Relaxed surfaces of Rb3Au3Zn4 (P-3m1)

Miller indices refer to the conventional cell with roughly a = 4.4 Å, c = 16.4 Å. A slab's termination, or an adsorbate's site, needn't be the most stable one. Unless it was free, the lattice is the bulk crystal's, which may come from another functional.

A (0001) slab (6 Au, 6 Rb and 8 Zn atoms), relaxed in LDA with the first 6 atoms held:
20
Lattice="4.4174 0 0 0 7.6511 0 0 0 32.3285" pbc="T T F"
Rb 0 2.55 14.104
Rb 2.209 6.376 14.104
Au 0 0 16.164
Au 2.209 3.826 16.164
Rb 2.209 1.275 18.225
Rb 0 5.101 18.225
Rb 0 0.186 8.293
Zn 2.209 3.803 10.678
Zn 0 5.088 10.719
Au 0 2.524 10.843
Au 2.209 6.372 10.779
Zn 2.209 1.26 11.057
Zn 0 7.618 11.369
Zn 2.209 3.859 20.959
Zn 0 2.566 21.272
Au 2.209 1.302 21.485
Au 0 5.105 21.549
Zn 2.209 6.389 21.609
Zn 0 0.023 21.65
Rb 2.209 3.64 24.036

A (0001) slab (3 Au, 3 Rb and 4 Zn atoms), relaxed in LDA with the first 2 atoms held:
10
Lattice="4.4174 0 0 -2.2087 3.8256 0 0 0 29.4563" pbc="T T F"
Rb 0 2.55 14.104
Au 0 0 16.164
Rb 0 0 8.168
Au 0 2.55 10.792
Zn 2.209 1.275 10.901
Zn 0 0 11.296
Rb 2.209 1.275 18.229
Zn 0 0 21.438
Au 2.209 1.275 21.442
Zn 0 2.55 21.441

A (10-13) slab (12 Au, 12 Rb and 16 Zn atoms), relaxed in LDA with the first 13 atoms held:
40
Lattice="4.4174 0 0 2.2087 20.0402 0 0 0 28.301" pbc="T T F"
Zn 2.209 10.325 12.149
Au 4.417 17.283 12.343
Rb 4.417 13.468 12.789
Au 4.417 9.653 13.235
Zn 2.209 16.611 13.429
Zn 2.209 8.634 14.079
Rb 4.417 19.973 14.222
Au 4.417 2.352 14.357
Rb 2.209 4.771 14.491
Zn 4.417 16.11 14.635
Zn 4.417 8.134 15.285
Au 2.209 15.092 15.479
Rb 2.209 11.277 15.925
Rb 2.209 4.457 7.904
Au 4.418 6.895 7.963
Rb 2.209 9.42 8.157
Zn 2.209 0.566 8.585
Zn 4.417 12.729 9.341
Au 2.209 19.682 9.332
Rb 2.209 15.695 9.497
Au 2.209 12.012 10.225
Zn 4.417 18.823 10.36
Zn 4.417 10.734 10.928
Au 2.207 4.647 11.144
Rb 4.416 2.252 11.151
Rb 4.416 7.04 11.254
Zn 2.209 18.311 11.51
Au 2.209 7.526 16.359
Zn 4.417 14.45 16.584
Zn 4.417 6.392 17.105
Au 4.418 20.006 17.476
Rb 2.21 17.604 17.688
Rb 4.418 2.403 17.84
Zn 2.209 13.954 17.754
Zn 2.209 5.784 18.166
Au 4.418 12.707 18.441
Rb 4.418 8.947 19.234
Zn 2.209 11.902 19.253
Au 4.417 5.309 19.424
Zn 2.209 4.851 20.486

A (10-10) slab (9 Au, 9 Rb and 12 Zn atoms), relaxed in LDA:
30
Lattice="4.4174 0 0 0 16.4285 0 0 0 28.6518" pbc="T T F"
Zn 2.209 13.933 8.204
Rb 0 10.643 8.905
Au 0 13.855 9.353
Rb 2.209 0.276 10.313
Au 2.209 8.695 10.298
Zn 2.209 13.252 10.636
Zn 2.209 3.666 10.665
Rb 0 6.488 11.368
Au 0 3.084 11.706
Zn 0 13.621 11.873
Zn 2.209 2.806 13.014
Rb 2.209 10.34 13.117
Au 2.209 13.683 13.135
Rb 0 0 14.326
Zn 0 3.238 14.268
Au 0 8.214 14.326
Zn 0 13.19 14.384
Au 2.209 2.746 15.517
Rb 2.209 6.089 15.535
Zn 2.209 13.623 15.637
Zn 0 2.808 16.779
Au 0 13.344 16.945
Rb 0 9.94 17.284
Zn 2.209 3.176 18.015
Zn 2.209 12.763 17.987
Rb 2.209 16.153 18.338
Au 2.209 7.733 18.354
Au 0 2.573 19.299
Rb 0 5.785 19.747
Zn 2.209 2.496 20.448

A (10-11) slab (18 Au, 18 Rb and 24 Zn atoms), relaxed in LDA:
60
Lattice="8.8347 0 0 2.2087 16.8681 0 0 0 27.0776" pbc="T T F"
Rb 8.84 0.211 8.141
Zn 4.456 14.077 8.637
Rb 6.676 10.434 8.719
Rb 2.222 10.714 8.669
Zn 8.826 14.116 8.656
Zn 4.399 2.716 8.936
Zn 8.825 3.433 9.15
Au 9.014 8.323 9.617
Au 4.31 8.366 9.56
Au 6.643 13.544 9.674
Au 2.225 13.877 9.722
Au 2.174 2.561 10.045
Au 6.615 2.668 10.085
Rb 6.614 6.052 10.276
Rb 2.303 5.893 10.37
Zn 4.417 12.805 10.816
Zn 8.869 12.807 10.812
Zn 8.812 2.203 11.332
Zn 4.398 2.458 11.404
Rb 4.561 16.099 11.582
Rb 8.747 16.065 11.678
Zn 6.639 12.822 12.094
Zn 2.23 12.928 12.074
Zn 6.614 2.346 12.629
Zn 2.181 2.361 12.607
Rb 4.38 9.437 12.644
Rb 8.87 9.369 12.712
Au 4.428 12.715 13.349
Au 8.859 12.656 13.325
Au 6.565 7.162 13.507
Au 2.269 7.103 13.57
Au 4.406 1.55 13.729
Au 8.81 1.609 13.753
Rb 4.455 4.829 14.434
Rb 8.799 4.897 14.366
Zn 2.221 11.919 14.448
Zn 6.653 11.905 14.47
Zn 6.605 1.337 15.003
Zn 2.195 1.443 14.984
Rb 2.297 15.068 15.399
Rb 6.482 15.034 15.495
Zn 4.437 11.807 15.674
Zn 8.858 12.062 15.746
Zn 4.417 1.461 16.262
Zn 8.801 1.459 16.266
Rb 6.532 8.373 16.708
Rb 2.22 8.213 16.802
Au 2.22 11.597 16.993
Au 6.661 11.705 17.033
Au 6.61 0.389 17.355
Au 2.192 0.721 17.404
Au 4.525 5.9 17.517
Au 8.656 5.942 17.46
Zn 8.845 10.833 17.927
Zn 4.436 11.549 18.142
Zn 8.843 0.149 18.422
Zn 4.379 0.188 18.441
Rb 6.613 3.551 18.409
Rb 2.159 3.831 18.358
Rb 8.83 14.054 18.936

A (0001) slab (9 Au, 9 Rb and 12 Zn atoms), relaxed in LDA with the first 15 atoms held:
30
Lattice="7.6511 0 0 3.8256 6.6261 0 0 0 32.3285" pbc="T T F"
Rb 5.101 0 12.071
Rb 1.275 2.209 12.071
Rb 5.101 4.417 12.071
Zn 0 0 15.001
Zn 3.826 2.209 15.001
Zn 7.651 4.417 15.001
Zn 2.55 0 15.281
Zn 6.376 2.209 15.281
Zn 2.55 4.417 15.281
Au 5.101 0 15.352
Au 1.275 2.209 15.352
Au 5.101 4.417 15.352
Rb 0 0 18.225
Rb 3.826 2.209 18.225
Rb 7.651 4.417 18.225
Rb 2.55 0 8.516
Rb 2.55 4.417 8.516
Au 7.175 0.825 9.622
Au 4.778 2.209 9.622
Au 7.175 3.592 9.622
Au 6.376 2.209 20.947
Zn 5.101 0 21.144
Zn 1.275 2.209 21.144
Zn 5.101 4.417 21.144
Au 2.55 0 21.194
Au 2.55 4.417 21.194
Zn 3.822 2.209 21.446
Zn 7.653 4.421 21.446
Zn 3.827 6.623 21.446
Rb 6.376 2.209 24.062
